Relaxed structures from a DFT study of As on Si's site next to interstitial O in SiO2 (P3221)

They can include metastable forms, forms that only their symmetry keeps from distorting, and reference structures, such as a clean host or a free molecule. Many lattices were held, and may come from another functional. Learned potentials proposed many of the starting structures, and made any amorphous part.

A supercell with the defect (1 As, 97 O and 47 Si atoms, net moment 1 μB), relaxed in HSE06:
145
Lattice="-12.2981 4.2602 0 -2.4596 -12.7805 0 7.3788 4.2602 10.8321" pbc="T T T"
Si -6.066 -2.009 0.012
Si -8.56 2.218 0.03
Si -1.179 -2.059 0.071
O -2.201 -6.269 0.33
O -4.628 -10.281 0.646
O -12.054 -5.946 0.599
O -4.603 -1.784 0.644
O -7.103 -6.016 0.688
O -9.543 -1.767 0.673
O -12.02 2.433 0.709
O -7.116 2.45 0.701
O -2.174 -11.039 1.141
O -4.644 -6.8 1.122
O -9.592 -6.742 1.099
O -12.038 -2.443 1.134
O -4.63 1.752 1.127
O -2.171 -2.573 1.228
O -7.067 -2.495 1.178
O -9.569 1.676 1.17
Si -1.263 -6.484 1.616
Si -11.043 -6.478 1.742
Si -3.618 -10.774 1.802
Si -6.079 -6.55 1.813
Si -3.629 -2.271 1.836
Si -8.518 -2.244 1.824
Si -6.065 1.965 1.823
Si -11 1.943 1.86
O -11.567 -7.859 2.377
O -6.594 -7.934 2.454
O -1.689 -7.79 2.452
O -1.426 -5.129 2.476
O -9.007 -3.635 2.473
O -4.176 -3.638 2.475
O -6.513 0.571 2.497
O -1.681 0.645 2.482
O 0.77 -3.674 2.564
O -3.514 -9.63 2.932
O -10.943 -5.365 2.907
O -5.975 -5.458 2.994
O 1.407 -1.161 2.978
O -8.45 -1.115 2.975
O -3.555 -1.124 2.969
O -5.994 3.092 2.975
Si -0.466 -4.261 3.43
Si -7.533 -8.538 3.62
Si -2.593 -8.486 3.587
Si -9.988 -4.262 3.583
Si -5.068 -4.296 3.638
Si -7.485 -0.012 3.649
Si -2.629 0.017 3.627
Si -9.971 4.276 3.576
O -10.987 -3.091 4.126
O -1.264 -3.053 4.134
O -8.473 -7.387 4.24
O 1.391 1.14 4.248
O -3.56 -7.397 4.267
O -6.019 -3.172 4.286
O -8.354 1.189 4.273
O -3.575 1.153 4.265
O -0.068 -5.318 4.585
O -1.635 -9.122 4.721
O -8.974 3.694 4.702
O -9.123 -4.915 4.767
O -4.111 -4.896 4.794
O -6.617 -0.687 4.834
O -1.706 -0.589 4.808
O -4.158 3.643 4.804
As 1.312 -6.143 5.342
O 1.871 -4.517 5.253
Si -8.562 -6.28 5.408
Si -3.631 -6.294 5.437
Si -1.19 -2.01 5.367
Si -8.476 2.333 5.404
Si -3.634 2.26 5.439
Si 1.318 2.279 5.387
Si -6.04 -2.058 5.452
O -9.404 -2.317 5.948
O 0.312 -1.864 5.926
O -4.566 -1.799 6.047
O -2.188 -6.095 6.114
O -7.112 -6.002 6.054
O -2.174 2.515 6.065
O 2.762 2.534 6.056
O -7.032 2.582 6.07
O 0.299 1.788 6.536
O -4.664 -6.791 6.566
O -2.121 -2.521 6.585
O 2.805 -2.353 6.583
O -4.622 1.74 6.608
O -7.095 5.992 6.573
O 0.386 -6.743 6.66
O -6.947 -2.606 6.67
Si 1.302 -2.234 7.148
Si -6.11 -6.514 7.212
Si -1.13 -6.503 7.246
Si -8.447 -2.468 7.233
Si -3.576 -2.274 7.233
Si -6.082 2.007 7.239
Si -1.144 2.025 7.206
Si 3.754 2.008 7.217
O -6.675 0.635 7.84
O 3.205 0.636 7.848
O -1.579 -7.888 7.928
O -4.084 -3.644 7.912
O 0.834 -3.6 7.864
O -1.656 0.652 7.866
O -4.191 4.898 7.858
O -8.873 -3.789 8.033
O 3.762 -5.454 8.216
O 1.248 -1.058 8.261
O -5.993 -5.399 8.368
O -1.067 -5.343 8.357
O -3.513 -1.127 8.367
O -5.996 3.095 8.424
O 3.849 3.113 8.389
O -1.042 3.15 8.356
Si -7.647 -0.055 8.929
Si -5.054 -4.278 9.038
Si -0.112 -4.223 9.01
Si -2.589 0.021 9.019
Si 2.237 -0.002 8.968
Si -5.076 4.26 9.042
Si -0.11 4.267 9.041
Si 2.335 -8.574 9.096
O 3.601 -3.256 9.543
O 1.408 -7.378 9.65
O -6.004 -3.142 9.665
O -1.05 -3.091 9.66
O -3.533 1.149 9.676
O 1.353 1.142 9.674
O -6.025 5.376 9.712
O -1.069 5.396 9.67
O -6.728 -0.674 10.108
O 3.144 -0.721 10.089
O -4.164 -4.918 10.225
O 0.797 -4.88 10.169
O -1.647 -0.591 10.177
O 0.794 3.639 10.217
O -4.089 3.666 10.174
O 5.627 3.585 10.326
Si 3.649 -2.123 10.691
Si 1.306 -6.263 10.814
Si -6.124 -2 10.793
Si -1.157 -1.98 10.823
Si -3.609 2.276 10.83
